Relaxed point defects in Al4SiC4 (P63mc)

Each is one defect in a periodic cell, named by the atoms that it adds and removes. Nearby atoms may have rearranged, and its site needn't be the most stable one. Unless it was free, the lattice is the bulk crystal's, which may come from another functional.

One Si vacancy (Al56C56Si13, charge -2, atomic moments summing to 1.1 μB), loosely relaxed in r2SCAN:
125
Lattice="-6.5517 -5.6739 0 -8.1896 2.837 0 -1.6379 2.837 -21.6899" pbc="T T T"
Al -6.634 -0.061 -21.593
Al -13.155 -0.046 -21.613
Al -9.743 -0.042 -21.585
Al -4.832 2.79 -21.591
Al -11.464 2.919 -21.593
Al -8.182 2.924 -21.613
Al -9.789 5.644 -21.641
Al -11.461 -0.937 -19.839
Al -13.112 1.896 -19.837
Al -9.839 1.901 -19.837
Al -6.56 1.891 -19.841
C -8.199 -2.837 -19.649
C -13.099 0.003 -19.493
C -9.826 0.01 -19.476
C -6.561 -0.005 -19.478
C -11.479 2.846 -19.482
C -8.199 2.837 -19.492
C -4.926 2.848 -19.482
Al -8.243 4.769 -19.261
Al -8.203 -1.028 -19.153
Al -3.228 1.946 -19.189
Si -13.039 -0.013 -17.619
Si -9.846 0.104 -17.597
Si -6.524 0.072 -17.602
Si -11.556 2.811 -17.604
Si -8.193 2.792 -17.623
Si -4.997 2.86 -17.608
C -14.499 -1.084 -17.111
C -8.188 -0.624 -17.087
C -3.57 1.761 -17.093
C -11.41 -0.898 -17.033
C -13.134 1.841 -17.032
C -6.57 1.924 -17.04
C -9.893 1.966 -17.036
Al -14.748 -0.929 -15.217
Al -8.189 -0.948 -15.221
Al -3.273 1.908 -15.222
Al -11.467 -0.931 -15.1
Al -4.908 -0.931 -15.101
Al -9.826 1.895 -15.102
Al -6.551 1.899 -15.11
C -8.191 -2.833 -14.191
C -13.111 0.006 -14.121
C -9.83 0.004 -14.118
C -6.545 0.005 -14.126
C -3.275 0.006 -14.117
C -8.196 2.839 -14.128
C -4.917 2.853 -14.124
Al -9.826 -1.893 -13.165
Al -6.563 -1.893 -13.165
Al -9.832 3.795 -13.165
Al -13.13 -1.879 -13.147
Al -8.191 0.926 -13.148
Al -11.47 0.95 -13.132
Al -4.898 0.964 -13.146
C -13.104 -1.894 -11.228
C -9.821 -1.898 -11.243
C -6.552 -1.896 -11.242
C -11.463 0.941 -11.221
C -8.186 0.94 -11.229
C -4.908 0.945 -11.229
C -1.634 0.945 -11.241
Al -8.185 -2.84 -10.879
Al -13.103 -0.003 -10.883
Al -9.822 -0.007 -10.884
Al -6.545 -0.004 -10.89
Al -3.268 0 -10.883
Al -8.188 2.833 -10.886
Al -4.91 2.839 -10.887
Al -11.462 0.943 -9.051
Al -4.909 0.944 -9.052
Al -13.1 -1.893 -9.043
Al -9.824 -1.894 -9.044
Al -6.548 -1.892 -9.047
Al -8.184 0.941 -9.044
Al -1.633 0.944 -9.039
C -11.459 -2.839 -8.716
C -8.183 -2.836 -8.717
C -13.099 0.001 -8.714
C -9.823 -0.003 -8.716
C -6.543 -0.001 -8.715
C -3.27 -0.002 -8.715
C -8.185 2.834 -8.712
Si -11.453 -2.845 -6.851
Si -8.183 -2.84 -6.851
Si -4.906 -2.842 -6.85
Si -9.817 -0.01 -6.851
Si -3.268 -0.009 -6.851
Si -6.54 -0.008 -6.85
Si -8.18 2.83 -6.846
C -13.094 -1.896 -6.266
C -9.825 -1.899 -6.258
C -6.55 -1.902 -6.252
C -11.461 0.935 -6.252
C -8.186 0.93 -6.265
C -4.911 0.936 -6.252
C -1.643 0.942 -6.268
Al -13.08 -1.887 -4.302
Al -9.827 -1.897 -4.277
Al -6.552 -1.873 -4.274
Al -3.289 -1.91 -4.275
Al -8.188 0.917 -4.3
Al -4.886 0.93 -4.277
Al -1.654 0.956 -4.304
C -8.183 2.835 -3.408
C -11.445 -2.832 -3.332
C -8.196 -2.834 -3.329
C -4.899 -2.837 -3.327
C -9.82 -0.015 -3.327
C -6.545 -0.016 -3.328
C -3.278 0.003 -3.326
Al -6.544 -3.808 -2.358
Al -9.798 1.904 -2.357
Al -6.545 1.898 -2.363
Al -9.807 -3.783 -2.227
Al -11.46 -0.947 -2.232
Al -8.184 -0.943 -2.229
Al -4.903 -0.949 -2.228
C -6.562 -3.814 -0.496
C -1.62 -0.936 -0.493
C -6.546 1.901 -0.512
C -9.814 -3.785 -0.306
C -4.913 -0.953 -0.306
C -11.472 -0.937 -0.312
C -8.187 -0.937 -0.31

One Si vacancy (Al56C56Si13, charge -3, atomic moments summing to 0.6 μB), loosely relaxed in r2SCAN:
125
Lattice="-6.5517 -5.6739 0 -8.1896 2.837 0 -1.6379 2.837 -21.6899" pbc="T T T"
Al -13.178 -0.051 -21.596
Al -6.64 -0.061 -21.588
Al -9.744 -0.035 -21.585
Al -4.824 2.79 -21.592
Al -11.467 2.943 -21.595
Al -8.185 2.955 -21.595
Al -9.815 5.656 -21.623
Al -11.461 -0.936 -19.829
Al -13.108 1.898 -19.831
Al -9.832 1.913 -19.827
Al -6.559 1.896 -19.833
C -8.187 -2.836 -19.702
C -13.104 0.001 -19.473
C -9.82 0.014 -19.472
C -6.565 -0.008 -19.475
C -4.914 2.844 -19.475
C -11.475 2.861 -19.477
C -8.193 2.858 -19.475
Al -8.204 -1.063 -19.164
Al -3.183 1.974 -19.168
Al -8.29 4.807 -19.161
Si -13.018 -0.03 -17.598
Si -9.831 0.099 -17.596
Si -6.519 0.054 -17.602
Si -11.546 2.807 -17.602
Si -8.163 2.794 -17.604
Si -4.982 2.847 -17.603
C -14.46 -1.098 -17.078
C -8.18 -0.628 -17.075
C -3.561 1.75 -17.077
C -11.379 -0.908 -17.025
C -13.119 1.831 -17.026
C -6.557 1.897 -17.041
C -9.879 1.962 -17.028
Al -8.187 -0.958 -15.221
Al -14.737 -0.933 -15.221
Al -3.262 1.903 -15.222
Al -11.466 -0.94 -15.101
Al -4.903 -0.932 -15.101
Al -9.817 1.886 -15.102
Al -6.55 1.893 -15.117
C -8.189 -2.837 -14.171
C -13.104 0.005 -14.104
C -9.828 -0.003 -14.105
C -6.541 0 -14.113
C -3.269 -0.001 -14.105
C -8.192 2.831 -14.113
C -4.916 2.846 -14.113
Al -9.825 -1.897 -13.166
Al -6.558 -1.896 -13.166
Al -4.897 0.957 -13.15
Al -9.828 3.788 -13.166
Al -13.124 -1.885 -13.15
Al -11.468 0.945 -13.132
Al -8.19 0.923 -13.15
C -13.104 -1.898 -11.228
C -9.824 -1.9 -11.24
C -6.552 -1.899 -11.24
C -11.463 0.939 -11.218
C -8.187 0.937 -11.228
C -4.909 0.941 -11.229
C -1.634 0.943 -11.239
Al -8.186 -2.842 -10.884
Al -13.103 -0.005 -10.888
Al -9.822 -0.009 -10.887
Al -6.546 -0.006 -10.894
Al -3.268 -0.002 -10.888
Al -8.189 2.83 -10.891
Al -4.911 2.835 -10.89
Al -6.55 -1.894 -9.054
Al -11.464 0.942 -9.056
Al -4.911 0.943 -9.057
Al -13.103 -1.895 -9.048
Al -9.826 -1.896 -9.049
Al -8.186 0.939 -9.049
Al -1.635 0.942 -9.045
C -11.462 -2.84 -8.721
C -8.186 -2.838 -8.721
C -13.101 -0.001 -8.719
C -9.826 -0.004 -8.72
C -6.545 -0.004 -8.72
C -3.274 -0.003 -8.719
C -8.187 2.832 -8.716
Si -11.458 -2.842 -6.856
Si -8.186 -2.84 -6.856
Si -4.906 -2.841 -6.855
Si -9.821 -0.011 -6.855
Si -6.544 -0.01 -6.855
Si -3.274 -0.006 -6.855
Si -8.185 2.83 -6.849
C -13.098 -1.894 -6.275
C -9.829 -1.9 -6.267
C -6.552 -1.904 -6.258
C -11.463 0.939 -6.26
C -8.189 0.929 -6.274
C -4.919 0.94 -6.26
C -1.649 0.943 -6.276
Al -13.082 -1.88 -4.307
Al -9.831 -1.894 -4.281
Al -6.559 -1.869 -4.276
Al -3.299 -1.91 -4.278
Al -8.195 0.916 -4.306
Al -4.893 0.934 -4.279
Al -1.664 0.962 -4.308
C -11.451 -2.824 -3.35
C -8.19 2.839 -3.436
C -8.206 -2.83 -3.345
C -4.9 -2.832 -3.343
C -9.825 -0.017 -3.348
C -6.553 -0.017 -3.346
C -3.291 0.01 -3.348
Al -6.553 -3.802 -2.371
Al -1.623 -0.935 -2.377
Al -6.555 1.903 -2.375
Al -9.818 -3.779 -2.216
Al -11.463 -0.946 -2.219
Al -8.187 -0.934 -2.217
Al -4.91 -0.943 -2.216
C -6.565 -3.787 -0.526
C -1.633 -0.931 -0.536
C -6.555 1.914 -0.539
C -9.821 -3.779 -0.299
C -11.471 -0.937 -0.302
C -8.187 -0.924 -0.301
C -4.919 -0.945 -0.297

One Si vacancy (Al56C56Si13, charge -1, atomic moments summing to 1.6 μB), loosely relaxed in r2SCAN:
125
Lattice="-6.5517 -5.6739 0 -8.1896 2.837 0 -1.6379 2.837 -21.6899" pbc="T T T"
Al -16.354 -0.003 -21.631
Al -13.159 -0.04 -21.621
Al -9.759 -0.025 -21.622
Al -6.614 -0.043 -21.627
Al -4.831 2.795 -21.606
Al -11.459 2.93 -21.61
Al -8.179 2.927 -21.625
Al -11.463 -0.942 -19.863
Al -13.097 1.896 -19.865
Al -9.839 1.913 -19.861
Al -6.554 1.901 -19.861
C -8.186 -2.819 -19.591
C -13.091 0.005 -19.498
C -9.838 0.02 -19.501
C -6.534 0.01 -19.5
C -11.474 2.848 -19.486
C -8.197 2.832 -19.499
C -4.922 2.848 -19.485
Al -8.189 -0.964 -19.307
Al -8.225 4.76 -19.276
Al -3.226 1.941 -19.197
Si -13.023 -0.017 -17.63
Si -6.478 0.043 -17.64
Si -9.879 0.071 -17.637
Si -11.549 2.795 -17.613
Si -8.2 2.768 -17.637
Si -4.997 2.835 -17.616
C -14.47 -1.101 -17.095
C -8.179 -0.608 -17.087
C -3.567 1.742 -17.087
C -11.414 -0.932 -17.032
C -13.12 1.827 -17.031
C -9.877 1.928 -17.033
C -6.599 1.885 -17.035
Al -14.732 -0.941 -15.189
Al -8.181 -0.944 -15.174
Al -3.28 1.894 -15.207
Al -11.464 -0.942 -15.089
Al -4.902 -0.939 -15.092
Al -9.826 1.89 -15.089
Al -6.551 1.894 -15.094
C -8.189 -2.836 -14.208
C -13.104 0 -14.123
C -9.824 -0.003 -14.126
C -6.545 -0.001 -14.132
C -3.273 0.001 -14.122
C -8.194 2.835 -14.129
C -4.917 2.844 -14.128
Al -9.827 -1.9 -13.154
Al -6.557 -1.898 -13.152
Al -9.831 3.788 -13.155
Al -13.124 -1.885 -13.131
Al -11.469 0.945 -13.121
Al -8.19 0.925 -13.131
Al -4.897 0.958 -13.134
C -13.103 -1.896 -11.221
C -9.822 -1.9 -11.238
C -6.552 -1.898 -11.237
C -11.462 0.939 -11.216
C -8.186 0.939 -11.221
C -4.909 0.941 -11.224
C -1.635 0.944 -11.238
Al -8.185 -2.841 -10.868
Al -13.102 -0.004 -10.87
Al -9.821 -0.009 -10.871
Al -6.546 -0.006 -10.876
Al -3.268 -0.002 -10.872
Al -8.189 2.833 -10.873
Al -4.91 2.836 -10.874
Al -13.101 -1.894 -9.033
Al -9.825 -1.895 -9.032
Al -6.549 -1.893 -9.035
Al -11.463 0.943 -9.039
Al -8.186 0.941 -9.033
Al -4.911 0.944 -9.04
Al -1.635 0.943 -9.027
C -11.461 -2.839 -8.71
C -8.185 -2.837 -8.712
C -13.1 0 -8.709
C -9.825 -0.003 -8.71
C -6.545 -0.003 -8.709
C -3.272 -0.002 -8.71
C -8.186 2.834 -8.707
Si -11.457 -2.84 -6.846
Si -8.185 -2.839 -6.847
Si -4.906 -2.841 -6.845
Si -9.823 -0.008 -6.847
Si -6.543 -0.008 -6.846
Si -3.273 -0.005 -6.846
Si -8.184 2.831 -6.842
C -13.099 -1.895 -6.262
C -9.827 -1.898 -6.254
C -8.189 0.931 -6.263
C -1.645 0.943 -6.264
C -6.552 -1.902 -6.248
C -11.465 0.94 -6.249
C -4.917 0.941 -6.25
Al -13.089 -1.883 -4.302
Al -9.83 -1.892 -4.281
Al -6.557 -1.873 -4.276
Al -3.294 -1.903 -4.278
Al -8.194 0.925 -4.304
Al -4.899 0.939 -4.279
Al -1.657 0.96 -4.304
C -8.189 2.84 -3.394
C -11.455 -2.827 -3.319
C -8.201 -2.829 -3.317
C -4.905 -2.831 -3.316
C -9.826 -0.008 -3.32
C -6.552 -0.009 -3.319
C -3.285 0.01 -3.32
Al -6.551 -3.801 -2.352
Al -1.616 -0.929 -2.36
Al -6.563 1.904 -2.358
Al -9.82 -3.778 -2.246
Al -11.46 -0.944 -2.248
Al -8.189 -0.933 -2.247
Al -4.906 -0.94 -2.245
C -6.56 -3.795 -0.478
C -1.612 -0.917 -0.488
C -6.564 1.916 -0.49
C -9.824 -3.779 -0.318
C -11.463 -0.932 -0.322
C -8.187 -0.923 -0.321
C -4.91 -0.939 -0.317

One interstitial C atom (Al56C57Si14, charge +2), loosely relaxed in r2SCAN:
127
Lattice="-6.5517 -5.6739 0 -8.1896 2.837 0 -1.6379 2.837 -21.6899" pbc="T T T"
Al -11.465 -0.942 -19.867
Al -8.193 -0.941 -19.867
Al -13.105 1.896 -19.855
Al -9.827 1.896 -19.868
Al -6.553 1.899 -19.865
Al -3.276 1.898 -19.869
Al -8.192 4.732 -19.869
C -13.106 0 -19.551
C -6.557 0.006 -19.551
C -11.465 2.842 -19.552
C -8.191 -2.833 -19.548
C -9.83 0.004 -19.548
C -8.192 2.841 -19.547
C -4.915 2.84 -19.547
Si -8.194 -2.83 -17.691
Si -13.107 -0.001 -17.697
Si -9.833 0.006 -17.69
Si -6.564 0.013 -17.697
Si -11.46 2.85 -17.698
Si -8.195 2.845 -17.689
Si -4.916 2.846 -17.689
C -14.74 -0.937 -17.093
C -11.461 -0.937 -17.091
C -8.189 -0.939 -17.096
C -13.1 1.903 -17.133
C -9.823 1.898 -17.092
C -6.549 1.905 -17.093
C -3.271 1.903 -17.092
Al -4.905 -0.943 -15.216
Al -14.73 -0.949 -15.143
Al -11.457 -0.949 -15.14
Al -8.196 -0.943 -15.147
Al -9.819 1.896 -15.14
Al -6.553 1.898 -15.143
Al -3.266 1.905 -15.141
C -13.099 -0.026 -14.181
C -6.574 0.009 -14.183
C -3.252 0.014 -14.176
C -8.172 -2.816 -14.115
C -9.847 0.008 -14.112
C -8.186 2.838 -14.115
C -4.905 2.814 -14.116
Al -9.828 -1.892 -13.151
Al -6.441 -1.827 -13.225
Al -4.921 0.815 -13.22
Al -8.223 0.938 -13.153
Al -11.583 1.015 -13.214
Al -13.086 -1.917 -13.148
Al -9.812 3.81 -13.148
C -4.93 -0.948 -11.697
C -6.297 -1.757 -11.255
C -4.93 0.663 -11.252
C -13.045 -2.005 -11.198
C -9.822 -1.904 -11.201
C -8.315 0.942 -11.206
C -1.567 1.041 -11.199
C -11.697 1.088 -11.246
Al -8.067 -2.732 -10.854
Al -9.969 0.029 -10.857
Al -4.873 2.684 -10.855
Al -8.186 2.828 -10.833
Al -13.088 -0.173 -10.686
Al -6.705 0.072 -10.685
Al -3.135 0.087 -10.695
Al -9.825 -1.899 -9.063
Al -13.071 -1.982 -8.921
Al -8.281 0.957 -8.915
Al -1.579 1.01 -8.932
Al -6.518 -1.878 -8.778
Al -4.913 0.905 -8.792
Al -11.493 0.96 -8.807
C -11.422 -2.881 -8.685
C -8.171 -2.787 -8.686
C -13.1 -0.053 -8.658
C -9.881 -0.023 -8.684
C -6.593 0.023 -8.657
C -3.229 0.022 -8.661
C -8.188 2.833 -8.653
Si -4.905 -2.879 -6.768
Si -11.432 -2.845 -6.799
Si -8.199 -2.822 -6.799
Si -9.836 -0.034 -6.799
Si -6.575 0.01 -6.768
Si -3.241 0.006 -6.771
Si -8.187 2.832 -6.787
C -13.092 -1.917 -6.224
C -9.829 -1.901 -6.215
C -6.549 -1.897 -6.248
C -11.47 0.936 -6.244
C -8.21 0.935 -6.226
C -4.913 0.931 -6.246
C -1.633 0.955 -6.224
Al -6.554 -1.894 -4.255
Al -3.279 -1.893 -4.252
Al -4.915 0.943 -4.254
Al -13.1 -1.903 -4.244
Al -9.831 -1.894 -4.241
Al -8.203 0.945 -4.246
Al -1.636 0.953 -4.244
C -11.464 -2.842 -3.31
C -8.185 -2.833 -3.312
C -4.913 -2.838 -3.321
C -9.831 0.002 -3.312
C -6.553 0 -3.322
C -3.274 0.001 -3.32
C -8.189 2.837 -3.312
Al -9.827 -3.781 -2.267
Al -6.545 -3.778 -2.268
Al -11.459 -0.938 -2.267
Al -8.183 -0.945 -2.268
Al -4.91 -0.943 -2.273
Al -1.636 -0.943 -2.267
Al -6.547 1.892 -2.267
C -9.829 -3.775 -0.374
C -6.552 -3.774 -0.375
C -11.468 -0.938 -0.374
C -8.191 -0.938 -0.375
C -4.916 -0.938 -0.379
C -1.64 -0.937 -0.374
C -6.554 1.898 -0.375
Al -6.554 -5.667 -0.01
Al -11.469 -2.83 -0.007
Al -8.192 -2.831 -0.009
Al -4.916 -2.83 -0.005
Al -9.831 0.006 -0.008
Al -6.554 0.006 -0.008
Al -3.28 0.006 -0.008

One interstitial C atom (Al56C57Si14, charge +4), loosely relaxed in r2SCAN:
127
Lattice="-6.5517 -5.6739 0 -8.1896 2.837 0 -1.6379 2.837 -21.6899" pbc="T T T"
Al -11.466 -0.943 -19.892
Al -8.193 -0.941 -19.893
Al -13.105 1.896 -19.882
Al -9.829 1.896 -19.893
Al -6.553 1.897 -19.89
Al -3.276 1.898 -19.894
Al -8.192 4.733 -19.895
C -8.191 -2.832 -19.569
C -13.105 0 -19.571
C -9.831 0.004 -19.57
C -6.557 0.005 -19.57
C -11.466 2.843 -19.571
C -8.192 2.84 -19.573
C -4.916 2.839 -19.568
Si -8.193 -2.828 -17.72
Si -13.107 -0.001 -17.723
Si -9.832 0.007 -17.719
Si -6.564 0.012 -17.722
Si -11.46 2.849 -17.723
Si -8.194 2.845 -17.725
Si -4.917 2.845 -17.718
C -13.101 1.902 -17.151
C -14.741 -0.939 -17.118
C -11.461 -0.941 -17.116
C -8.192 -0.936 -17.117
C -9.821 1.9 -17.118
C -6.551 1.905 -17.118
C -3.269 1.906 -17.115
Al -14.717 -0.974 -15.183
Al -11.462 -0.971 -15.18
Al -8.21 -0.926 -15.182
Al -4.904 -0.944 -15.239
Al -9.804 1.924 -15.183
Al -6.58 1.895 -15.182
Al -3.245 1.906 -15.178
C -13.095 -0.017 -14.179
C -6.569 0.007 -14.176
C -3.26 0.015 -14.175
C -8.173 -2.819 -14.119
C -9.847 0 -14.122
C -8.187 2.835 -14.123
C -4.903 2.817 -14.123
Al -6.524 -1.88 -13.318
Al -4.921 0.917 -13.314
Al -11.486 0.963 -13.309
Al -13.087 -1.92 -13.153
Al -8.225 0.941 -13.155
Al -9.811 3.807 -13.151
Al -9.827 -1.892 -13.142
C -4.92 -0.944 -11.384
C -6.218 -1.721 -11.339
C -4.932 0.575 -11.333
C -11.77 1.139 -11.331
C -13.031 -2.032 -11.2
C -9.822 -1.904 -11.188
C -8.346 0.944 -11.203
C -1.55 1.065 -11.198
Al -8.061 -2.718 -10.802
Al -9.993 0.032 -10.801
Al -4.864 2.671 -10.802
Al -8.186 2.83 -10.832
Al -13.079 -0.202 -10.686
Al -6.734 0.08 -10.686
Al -3.109 0.105 -10.69
Al -9.825 -1.897 -9.044
Al -13.077 -1.986 -8.913
Al -8.284 0.965 -8.911
Al -1.57 1.01 -8.919
C -11.422 -2.883 -8.688
C -8.166 -2.782 -8.689
C -13.102 -0.054 -8.666
C -9.886 -0.019 -8.686
C -6.597 0.025 -8.666
C -3.228 0.025 -8.666
Al -6.518 -1.875 -8.567
Al -4.913 0.906 -8.577
Al -11.496 0.961 -8.581
C -8.188 2.833 -8.648
Si -4.908 -2.907 -6.75
Si -11.435 -2.814 -6.786
Si -8.221 -2.838 -6.785
Si -9.81 -0.042 -6.786
Si -3.214 0.024 -6.751
Si -8.185 2.831 -6.785
Si -6.601 0.03 -6.749
C -6.556 -1.897 -6.285
C -11.464 0.934 -6.285
C -4.912 0.94 -6.285
C -13.092 -1.919 -6.227
C -9.828 -1.9 -6.223
C -8.214 0.94 -6.226
C -1.625 0.958 -6.226
Al -6.557 -1.894 -4.268
Al -3.277 -1.894 -4.267
Al -4.918 0.947 -4.267
Al -13.103 -1.906 -4.239
Al -9.831 -1.893 -4.238
Al -8.206 0.949 -4.239
Al -1.631 0.955 -4.239
C -4.914 -2.833 -3.358
C -6.55 -0.001 -3.358
C -3.279 0 -3.358
C -11.464 -2.845 -3.337
C -8.183 -2.83 -3.339
C -9.837 0.003 -3.338
C -8.19 2.838 -3.33
Al -9.832 -3.783 -2.282
Al -6.546 -3.774 -2.279
Al -11.461 -0.934 -2.28
Al -8.18 -0.948 -2.282
Al -4.911 -0.943 -2.29
Al -1.64 -0.943 -2.279
Al -6.546 1.89 -2.278
C -9.829 -3.776 -0.395
C -6.552 -3.773 -0.392
C -11.468 -0.938 -0.393
C -8.192 -0.937 -0.395
C -4.915 -0.938 -0.4
C -1.64 -0.937 -0.392
C -6.553 1.898 -0.392
Al -6.554 -5.667 -0.03
Al -11.468 -2.83 -0.027
Al -8.193 -2.831 -0.029
Al -4.916 -2.829 -0.024
Al -9.831 0.006 -0.028
Al -6.553 0.004 -0.027
Al -3.28 0.005 -0.027

One interstitial C atom (Al56C57Si14, charge -2), loosely relaxed in r2SCAN:
127
Lattice="-6.5517 -5.6739 0 -8.1896 2.837 0 -1.6379 2.837 -21.6899" pbc="T T T"
Al -8.182 -2.83 -21.681
Al -9.834 0.006 -21.682
Al -6.545 0.007 -21.684
Al -11.471 2.843 -21.684
Al -8.19 2.856 -21.679
Al -4.915 2.856 -21.681
Al -13.104 0.008 -21.647
Al -8.187 -0.932 -19.878
Al -9.822 1.898 -19.878
Al -6.553 1.898 -19.876
Al -3.274 1.9 -19.881
Al -11.456 -0.943 -19.792
Al -13.099 1.909 -19.799
Al -8.197 4.735 -19.784
C -8.206 -2.817 -19.555
C -9.814 0.015 -19.553
C -6.562 0.014 -19.552
C -8.189 2.83 -19.552
C -4.915 2.825 -19.553
C -11.446 2.853 -19.554
C -13.102 0.008 -19.539
Si -8.205 -2.828 -17.692
Si -13.102 0.014 -17.663
Si -9.809 0.002 -17.69
Si -6.554 0.03 -17.688
Si -8.208 2.836 -17.688
Si -4.905 2.834 -17.69
Si -11.458 2.861 -17.691
C -14.787 -0.965 -17.193
C -11.408 -0.966 -17.188
C -4.905 -0.872 -17.183
C -8.167 -0.936 -17.078
C -9.83 1.891 -17.074
C -6.552 1.918 -17.077
C -3.269 1.903 -17.075
Al -14.741 -0.944 -15.231
Al -11.461 -0.937 -15.225
Al -4.906 -0.943 -15.218
Al -8.15 -0.957 -15.089
Al -9.847 1.876 -15.086
Al -6.55 1.935 -15.089
Al -3.277 1.901 -15.083
C -13.109 -0.006 -14.845
C -8.189 -2.828 -14.126
C -9.83 0.001 -14.123
C -6.547 0.002 -14.12
C -3.272 0.001 -14.126
C -8.191 2.845 -14.123
C -4.92 2.842 -14.127
C -13.095 0.018 -13.296
Al -9.885 -1.865 -13.112
Al -8.19 0.946 -13.108
Al -4.911 0.892 -13.111
Al -9.795 3.817 -13.115
Al -13.109 -1.929 -13.011
Al -6.594 -1.867 -13.004
Al -11.425 0.979 -12.996
C -9.849 -1.89 -11.182
Al -13.104 0.003 -11.201
C -8.192 0.945 -11.18
C -4.908 0.93 -11.182
C -1.631 0.96 -11.184
C -13.108 -1.943 -11.083
C -6.601 -1.864 -11.08
C -11.42 0.973 -11.073
Al -8.213 -2.829 -10.799
Al -9.813 -0.004 -10.789
Al -6.556 0.017 -10.79
Al -3.26 0.016 -10.794
Al -8.203 2.827 -10.792
Al -4.912 2.816 -10.798
Al -9.836 -1.889 -8.953
Al -6.515 -1.914 -9.037
Al -13.105 -1.84 -9.037
Al -11.507 0.927 -9.034
Al -4.914 0.943 -8.95
Al -1.635 0.953 -8.951
Al -8.191 0.948 -8.948
C -11.473 -2.834 -8.63
C -8.188 -2.828 -8.63
C -13.104 0.005 -8.56
C -9.833 0.005 -8.628
C -6.551 -0.004 -8.629
C -3.272 0 -8.628
C -8.185 2.845 -8.628
Si -11.472 -2.836 -6.785
Si -8.18 -2.831 -6.784
Si -4.911 -2.838 -6.758
Si -9.833 0.004 -6.784
Si -6.549 -0.012 -6.784
Si -3.269 -0.01 -6.783
Si -8.177 2.842 -6.783
C -13.106 -1.905 -6.155
C -9.835 -1.894 -6.182
C -6.565 -1.889 -6.156
C -11.46 0.948 -6.156
C -8.194 0.942 -6.184
C -4.916 0.938 -6.181
C -1.639 0.945 -6.181
Al -13.107 -1.892 -4.224
Al -9.832 -1.888 -4.24
Al -6.561 -1.884 -4.224
Al -3.276 -1.886 -4.223
Al -4.917 0.949 -4.239
Al -8.193 0.951 -4.24
Al -1.644 0.951 -4.238
C -11.463 -2.833 -3.253
C -8.193 -2.831 -3.25
C -4.914 -2.831 -3.245
C -9.825 0.005 -3.25
C -6.552 0.01 -3.249
C -3.275 0.009 -3.249
C -8.193 2.842 -3.25
Al -6.55 -3.776 -2.25
Al -8.19 -0.934 -2.25
Al -9.827 -3.771 -2.246
Al -11.459 -0.946 -2.246
Al -4.909 -0.934 -2.25
Al -1.629 -0.934 -2.25
Al -6.542 1.898 -2.246
C -6.55 -3.771 -0.355
C -8.188 -0.934 -0.354
C -4.913 -0.933 -0.354
C -1.637 -0.933 -0.354
C -6.547 1.905 -0.35
C -9.829 -3.769 -0.35
C -11.464 -0.939 -0.35
